Relaxed structures from a DFT study of O2 adsorbed on Ni/Si-terminated NiSi(111)

They can include metastable forms and reference structures, such as a clean host or a free molecule. Learned potentials proposed many of the starting structures, and made any amorphous part.

A slab (Ni42O2Si48), relaxed in rev-vdW-DF2 with the first 51 atoms held:
92
Lattice="12.2077 0 0 -3.6401 9.4845 0 0 0 22.5" pbc="T T F"
Si 10.925 0.632 6
Si 5.643 3.794 6
Si 0.36 6.955 6
Ni 10.224 2.833 6.214
Ni 4.942 5.995 6.214
Ni -0.341 9.156 6.214
Si 5.426 0.475 6.349
Si 0.144 3.637 6.349
Si 7.069 6.798 6.349
Si 1.746 1.488 6.425
Si 8.671 4.65 6.425
Si 3.389 7.811 6.425
Ni 3.874 2.291 6.56
Ni -1.409 5.453 6.56
Ni 5.516 8.614 6.56
Si 8.455 1.331 6.774
Si 3.172 4.492 6.774
Si -2.11 7.654 6.774
Ni 6.365 2.25 7.511
Ni 1.083 5.412 7.511
Ni 8.008 8.573 7.511
Ni -0.119 1.743 7.78
Ni 6.806 4.905 7.78
Ni 1.523 8.066 7.78
Si 9.998 2.662 8.517
Si 4.716 5.824 8.517
Si -0.567 8.985 8.517
Ni 2.372 1.702 8.731
Ni 9.297 4.863 8.731
Ni 4.015 8.025 8.731
Si 6.102 0.357 8.942
Si 4.499 2.505 8.866
Si 0.82 3.518 8.942
Si -0.783 5.667 8.866
Si 7.745 6.68 8.942
Si 6.142 8.828 8.866
Ni 8.229 1.16 9.077
Ni 2.947 4.321 9.077
Ni -2.336 7.483 9.077
Si 0.603 0.2 9.291
Si 7.528 3.361 9.291
Si 2.246 6.522 9.291
Ni 10.721 1.119 10.028
Ni 5.438 4.28 10.028
Ni 0.156 7.441 10.028
Ni 4.236 0.612 10.297
Ni -1.046 3.773 10.297
Ni 5.879 6.934 10.297
Si 2.147 1.531 11.033
Si 9.072 4.692 11.033
Si 3.789 7.854 11.033
Ni 1.455 3.721 11.208
Ni 8.361 6.891 11.239
Ni 6.699 0.565 11.278
Si 8.853 1.321 11.419
Si 3.591 4.524 11.411
Si -1.711 7.665 11.401
Si 5.168 2.383 11.469
Si -0.097 5.525 11.466
Si 6.835 8.693 11.533
Ni 0.402 0.022 11.584
Ni 7.304 3.166 11.584
Ni 2.036 6.32 11.562
Si -0.316 2.229 11.781
Si 6.613 5.39 11.792
Si 1.325 8.536 11.776
Ni 9.75 3.121 12.533
Ni 4.498 6.313 12.564
Ni -0.829 9.443 12.583
Ni 3.272 2.633 12.811
Ni -1.986 5.728 12.813
Ni 4.939 8.931 12.889
Si 1.273 3.459 13.605
Si 8.247 6.607 13.647
Si 6.507 0.26 13.689
Ni 5.696 2.49 13.718
Ni 0.45 5.671 13.693
Ni 7.484 8.87 13.774
Si 7.841 3.176 13.938
Si 2.576 6.345 13.934
Si -1.074 7.487 13.947
Ni 1.137 8.165 13.946
Si 9.503 1.23 14.043
Ni -0.528 1.885 13.951
Si 4.228 4.391 14.016
Ni 6.442 5.025 13.982
Si 1.087 0.184 14.142
Si 4.067 0.956 14.22
Si -1.086 4.064 14.22
Si 5.915 7.253 14.226
O 1.797 0.781 15.599
O 3.298 0.811 15.733

A slab (Ni42O2Si48), relaxed in rev-vdW-DF2 with the first 51 atoms held:
92
Lattice="12.2077 0 0 -3.6401 9.4845 0 0 0 22.5" pbc="T T F"
Si 10.925 0.632 6
Si 5.643 3.794 6
Si 0.36 6.955 6
Ni 10.224 2.833 6.214
Ni 4.942 5.995 6.214
Ni -0.341 9.156 6.214
Si 5.426 0.475 6.349
Si 0.144 3.637 6.349
Si 7.069 6.798 6.349
Si 1.746 1.488 6.425
Si 8.671 4.65 6.425
Si 3.389 7.811 6.425
Ni 3.874 2.291 6.56
Ni -1.409 5.453 6.56
Ni 5.516 8.614 6.56
Si 8.455 1.331 6.774
Si 3.172 4.492 6.774
Si -2.11 7.654 6.774
Ni 6.365 2.25 7.511
Ni 1.083 5.412 7.511
Ni 8.008 8.573 7.511
Ni -0.119 1.743 7.78
Ni 6.806 4.905 7.78
Ni 1.523 8.066 7.78
Si 9.998 2.662 8.517
Si 4.716 5.824 8.517
Si -0.567 8.985 8.517
Ni 2.372 1.702 8.731
Ni 9.297 4.863 8.731
Ni 4.015 8.025 8.731
Si 6.102 0.357 8.942
Si 4.499 2.505 8.866
Si 0.82 3.518 8.942
Si -0.783 5.667 8.866
Si 7.745 6.68 8.942
Si 6.142 8.828 8.866
Ni 8.229 1.16 9.077
Ni 2.947 4.321 9.077
Ni -2.336 7.483 9.077
Si 0.603 0.2 9.291
Si 7.528 3.361 9.291
Si 2.246 6.522 9.291
Ni 10.721 1.119 10.028
Ni 5.438 4.28 10.028
Ni 0.156 7.441 10.028
Ni 4.236 0.612 10.297
Ni -1.046 3.773 10.297
Ni 5.879 6.934 10.297
Si 2.147 1.531 11.033
Si 9.072 4.692 11.033
Si 3.789 7.854 11.033
Ni 6.723 0.55 11.233
Ni 1.442 3.723 11.223
Ni 8.383 6.891 11.196
Si 8.86 1.339 11.419
Si 3.568 4.508 11.402
Si -1.696 7.677 11.409
Si 5.177 2.363 11.474
Si -0.102 5.529 11.482
Si 6.815 8.689 11.503
Ni 0.379 0.008 11.574
Ni 7.315 3.17 11.577
Ni 2.037 6.33 11.578
Si -0.311 2.23 11.797
Si 6.64 5.4 11.762
Si 1.299 8.554 11.786
Ni 9.769 3.141 12.549
Ni 4.446 6.269 12.601
Ni -0.828 9.474 12.56
Ni 3.299 2.629 12.85
Ni -1.988 5.785 12.84
Ni 4.913 8.92 12.868
Si 6.525 0.259 13.636
Si 1.282 3.462 13.639
Si 8.218 6.664 13.596
Ni 5.743 2.518 13.709
Ni 0.487 5.739 13.69
Ni 7.345 8.866 13.74
Si 0.907 0.091 13.945
Ni 6.511 5.03 13.937
Si 9.489 1.241 14.021
Ni -0.521 1.895 13.986
Si 7.872 3.17 13.961
Si 4.347 4.345 13.993
Si 2.587 6.684 14.004
Si -1.115 7.569 14.042
Ni 1.041 8.286 13.981
Si 4.163 0.982 14.243
Si -1.042 4.115 14.2
Si 5.855 7.214 14.25
O 3.509 4.748 15.433
O 3.223 6.211 15.536

A slab (Ni42O2Si48), relaxed in rev-vdW-DF2 with the first 51 atoms held:
92
Lattice="12.2077 0 0 -3.6401 9.4845 0 0 0 22.5" pbc="T T F"
Si 10.925 0.632 6
Si 5.643 3.794 6
Si 0.36 6.955 6
Ni 10.224 2.833 6.214
Ni 4.942 5.995 6.214
Ni -0.341 9.156 6.214
Si 5.426 0.475 6.349
Si 0.144 3.637 6.349
Si 7.069 6.798 6.349
Si 1.746 1.488 6.425
Si 8.671 4.65 6.425
Si 3.389 7.811 6.425
Ni 3.874 2.291 6.56
Ni -1.409 5.453 6.56
Ni 5.516 8.614 6.56
Si 8.455 1.331 6.774
Si 3.172 4.492 6.774
Si -2.11 7.654 6.774
Ni 6.365 2.25 7.511
Ni 1.083 5.412 7.511
Ni 8.008 8.573 7.511
Ni -0.119 1.743 7.78
Ni 6.806 4.905 7.78
Ni 1.523 8.066 7.78
Si 9.998 2.662 8.517
Si 4.716 5.824 8.517
Si -0.567 8.985 8.517
Ni 2.372 1.702 8.731
Ni 9.297 4.863 8.731
Ni 4.015 8.025 8.731
Si 6.102 0.357 8.942
Si 4.499 2.505 8.866
Si 0.82 3.518 8.942
Si -0.783 5.667 8.866
Si 7.745 6.68 8.942
Si 6.142 8.828 8.866
Ni 8.229 1.16 9.077
Ni 2.947 4.321 9.077
Ni -2.336 7.483 9.077
Si 0.603 0.2 9.291
Si 7.528 3.361 9.291
Si 2.246 6.522 9.291
Ni 10.721 1.119 10.028
Ni 5.438 4.28 10.028
Ni 0.156 7.441 10.028
Ni 4.236 0.612 10.297
Ni -1.046 3.773 10.297
Ni 5.879 6.934 10.297
Si 2.147 1.531 11.033
Si 9.072 4.692 11.033
Si 3.789 7.854 11.033
Ni 1.455 3.721 11.206
Ni 8.361 6.891 11.24
Ni 6.699 0.565 11.278
Si 8.853 1.322 11.419
Si 3.591 4.524 11.411
Si -1.712 7.664 11.4
Si 5.168 2.383 11.469
Si -0.097 5.525 11.468
Si 6.834 8.693 11.532
Ni 0.402 0.023 11.586
Ni 7.303 3.166 11.583
Ni 2.036 6.32 11.563
Si -0.315 2.23 11.782
Si 6.612 5.39 11.792
Si 1.326 8.536 11.776
Ni 9.75 3.122 12.534
Ni 4.497 6.313 12.564
Ni -0.826 9.441 12.577
Ni 3.272 2.634 12.809
Ni -1.987 5.728 12.814
Ni 4.939 8.932 12.889
Si 1.275 3.464 13.603
Si 8.245 6.605 13.646
Si 6.506 0.26 13.689
Ni 5.694 2.49 13.718
Ni 0.446 5.674 13.697
Ni 7.479 8.868 13.774
Si 7.84 3.176 13.937
Si 2.574 6.346 13.934
Si -1.078 7.492 13.949
Ni 1.135 8.165 13.947
Si 9.505 1.23 14.042
Ni -0.524 1.882 13.951
Si 4.226 4.391 14.016
Ni 6.44 5.024 13.983
Si 1.085 0.159 14.141
Si 4.063 0.957 14.22
Si -1.084 4.062 14.22
Si 5.912 7.252 14.227
O 1.788 0.793 15.586
O 3.29 0.811 15.73
